Relaxed structures from a DFT study of a Si dangling bond (backed by three Si) near the interface of Al2O3 on Si(001)

They can include metastable forms and reference structures, such as a clean host or a free molecule. Learned potentials proposed many of the starting structures, and made any amorphous part.

A reaction's end (Al54FH4O93Si104, net moment 1 μB), relaxed in HSE06:
256
Lattice="10.8885 0 0 0 10.8885 0 0.0498 0.3116 31.9149" pbc="T T T"
O 1.421 4.227 0.094
O 4.017 7.094 0.135
Si 0.217 5.289 0.547
Si 5.094 5.926 0.538
Si 5.998 10.425 0.51
Si 8.365 2.583 0.554
Si 10.691 0.462 0.685
Si 2.542 3.182 0.728
Si 3.022 8.251 0.736
Si 7.73 8.768 0.672
Si 6.862 1.339 1.847
Si 1.369 6.957 1.826
Si 9.545 4.168 1.895
Si 6.79 6.977 1.858
Si 9.493 9.711 1.896
Si 1.416 1.552 1.992
Si 4.102 4.34 1.988
Si 4.3 9.68 2.011
Si 5.514 2.842 3.16
Si 8.192 5.597 3.18
Si 0.029 8.322 3.186
Si 2.837 0.157 3.252
Si 10.882 2.866 3.342
Si 2.706 5.661 3.32
Si 8.203 0.146 3.357
Si 5.533 8.276 3.386
Si 4.155 1.544 4.609
Si 6.851 4.219 4.558
Si 9.553 6.965 4.572
Si 1.416 9.675 4.566
Si 9.558 1.508 4.698
Si 1.38 4.254 4.654
Si 4.101 6.962 4.683
Si 6.879 9.65 4.713
Si 0.071 0.134 5.97
Si 5.492 0.167 5.998
Si 2.77 2.884 5.973
Si 8.19 2.898 5.995
Si 0.022 5.623 5.981
Si 5.49 5.567 5.957
Si 2.749 8.339 5.994
Si 8.245 8.293 6.021
Si 1.415 1.507 7.335
Si 4.133 4.233 7.332
Si 9.564 4.253 7.348
Si 6.848 6.929 7.34
Si 4.118 9.689 7.349
Si 9.612 9.676 7.346
Si 6.852 1.525 7.367
Si 1.402 6.97 7.353
Si 2.758 0.148 8.707
Si 8.247 0.153 8.697
Si 0.04 2.868 8.692
Si 5.478 2.891 8.703
Si 2.783 5.595 8.692
Si 8.214 5.601 8.715
Si 0.065 8.338 8.715
Si 5.492 8.314 8.691
Si 4.123 1.511 10.036
Si 1.413 4.227 10.041
Si 9.577 6.994 10.048
Si 6.883 9.67 10.043
Si 9.585 1.51 10.096
Si 6.854 4.237 10.063
Si 4.144 6.949 10.07
Si 1.404 9.689 10.099
Si 5.533 0.184 11.353
Si 2.749 2.833 11.399
Si 8.183 2.865 11.43
Si 0.056 5.628 11.359
Si 5.549 5.621 11.437
Si 2.773 8.31 11.42
Si 8.233 8.328 11.447
Si 0.044 0.144 11.491
Si 4.177 4.175 12.674
Si 9.543 4.31 12.684
Si 4.214 9.686 12.67
Si 1.408 1.512 12.847
Si 6.834 1.493 12.821
Si 1.393 6.949 12.772
Si 6.925 6.966 12.852
Si 9.536 9.695 12.873
Si 10.842 2.976 14.031
Si 2.832 5.523 13.962
Si 5.57 8.437 14.089
Si 2.931 11.007 14.078
Si 5.472 2.881 14.152
Si 8.287 5.57 14.223
Si 10.876 8.248 14.178
Si 8.146 0.171 14.265
Si 4.236 6.91 15.184
Si 1.446 4.227 15.32
Si 1.457 9.677 15.303
Si 9.432 1.748 15.481
Si 6.845 4.201 15.535
Si 4.141 1.51 15.562
Si 9.594 6.934 15.697
Si 6.781 9.702 15.717
Si 0.465 0.742 16.151
Si 2.176 2.342 16.498
Si 2.776 8.018 16.542
Si 5.723 5.901 16.639
Si 0.526 5.802 16.744
H 1.599 9.591 16.843
Si 7.98 8.116 17.028
Si 5.614 0.451 17.093
Si 7.936 2.755 17.055
O 1.588 7.021 17.082
O 6.853 6.93 17.286
O 6.983 1.39 17.517
H 4.913 5.367 17.749
O 3.638 8.645 17.731
F 0.235 0.39 17.779
O 2.096 2.325 18.155
O 0.467 5.046 18.193
O 8.537 8.767 18.385
O 8.284 3.369 18.478
O 5.192 0.389 18.716
Al 1.551 0.785 19.236
Al 1.059 3.592 19.245
O 1.677 9.94 19.345
Al 7.026 0.89 19.424
Al 3.672 8.32 19.435
O 8.779 0.616 19.632
O 2.493 4.62 19.612
O 5.39 7.624 19.632
O 0.369 2.035 19.757
O 5.406 4.712 19.828
Al 1.158 6.013 19.76
O 7.906 5.624 19.866
Al 8.662 9.634 19.934
Al 6.242 6.172 20.049
O 2.253 7.426 19.993
O 10.699 7.186 20.105
Al 7.622 3.788 20.153
O 6.572 2.308 20.308
O 6.913 10.158 20.29
Al 4.405 0.246 20.391
Al 0.884 8.741 20.371
O 2.867 1.094 20.451
Al 3.904 4.42 20.587
O 0.256 4.656 20.557
Al 9.826 1.603 20.653
Al 9.121 6.627 20.708
O 4.268 9.439 20.674
O 10.215 9.638 20.774
Al 5.986 8.754 20.948
O 8.105 8.116 21.078
O 9.059 3.135 21.167
O 4.122 3.025 21.639
O 6.126 6.6 21.801
O 5.232 0.731 21.894
Al 2.773 1.91 22.022
O 3.413 5.488 22.015
O 10.576 0.917 22.076
Al 5.845 2.495 22.062
O 6.923 4.051 22.056
Al 10.438 4.426 22.14
O 1.377 9.171 22.127
O 9.086 5.684 22.233
O 1.509 3.125 22.389
Al 10.653 10.018 22.516
O 6.21 9.139 22.716
Al 4.665 6.459 22.751
O 7.359 1.667 22.902
Al 8.197 8.44 22.878
Al 6.663 10.93 22.9
Al 8.319 3.119 22.967
Al 2.175 4.644 22.984
O 0.722 5.606 23.041
Al 7.223 5.573 23.095
O 9.991 8.299 23.173
O 2.154 0.889 23.302
O 3.99 7.956 23.257
O 8.341 10.208 23.257
O 10.063 3.168 23.443
Al 2.43 8.74 23.418
Al 0.421 1.809 23.508
Al 10.901 6.985 23.939
O 5.293 2.729 23.97
O 5.487 5.566 23.993
O 7.653 7.149 23.956
O 7.955 4.35 24.306
Al 4.979 9.174 24.268
O 10.763 10.787 24.256
O 2.985 4.143 24.449
O 5.722 10.823 24.481
O 1.468 7.818 24.582
Al 4.754 4.2 24.707
O 3.195 9.749 24.707
Al 9.141 10.461 24.835
Al 2.129 0.425 25.059
Al 5.073 1.416 25.081
O 1.04 2.046 25.286
O 10.271 6.14 25.352
Al 8.878 5.06 25.586
Al 7.399 7.677 25.643
O 5.711 8.295 25.642
O 3.438 1.553 25.66
O 8.564 9.029 25.701
Al 2.336 3.122 25.843
O 8.542 0.58 26.185
Al 2 8.429 26.201
O 7.737 6.101 26.44
O 1.45 10.212 26.444
O 4.515 4.338 26.484
O 5.868 1.993 26.566
O 1.859 4.871 26.624
O 9.871 4.22 26.809
O 3.474 7.43 26.755
Al 0.28 5.74 26.919
Al 3.423 5.697 27.062
Al 7.353 1.356 27.181
O 0.8 7.512 27.185
Al 5.2 8.113 27.419
Al 8.234 9.752 27.354
O 2.778 2.86 27.707
Al 4.746 2.861 27.689
O 7.25 8.286 27.669
Al 0.422 10.857 27.748
O 9.943 9.725 27.947
Al 9.673 2.977 27.992
O 7.964 2.641 28.169
Al 7.623 6.588 28.165
O 7.061 10.88 28.227
O 10.625 1.522 28.327
O 5.662 6.538 28.257
O 4.699 9.419 28.39
O 9.434 6.899 28.547
Al 10.643 8.137 28.48
O 0.504 5.232 28.683
O 4.448 1.351 28.798
Al 1.911 4.201 28.767
O 3.336 5.266 28.834
O 1.806 10.953 28.943
Al 2.72 1.548 28.951
O 5.62 3.776 28.963
Al 5.466 10.745 29.135
O 7.969 5.223 29.286
Al 5.014 5.397 29.417
Al 7.305 3.633 29.532
Al 9.817 5.413 29.623
O 9.897 3.509 29.679
O 1.654 2.724 29.846
O 0.561 8.613 29.874
Al 10.874 2.091 30.164
Al 1.403 9.959 30.385
O 5.713 10.9 30.855
O 0.41 0.462 31.041
O 5.516 5.577 31.037
O 7.54 3.172 31.162
O 10.291 6.002 31.18
H 8.203 8.699 31.208
O 2.596 9.612 31.529
H 3.375 2.853 31.553
O 9.787 2.002 31.896
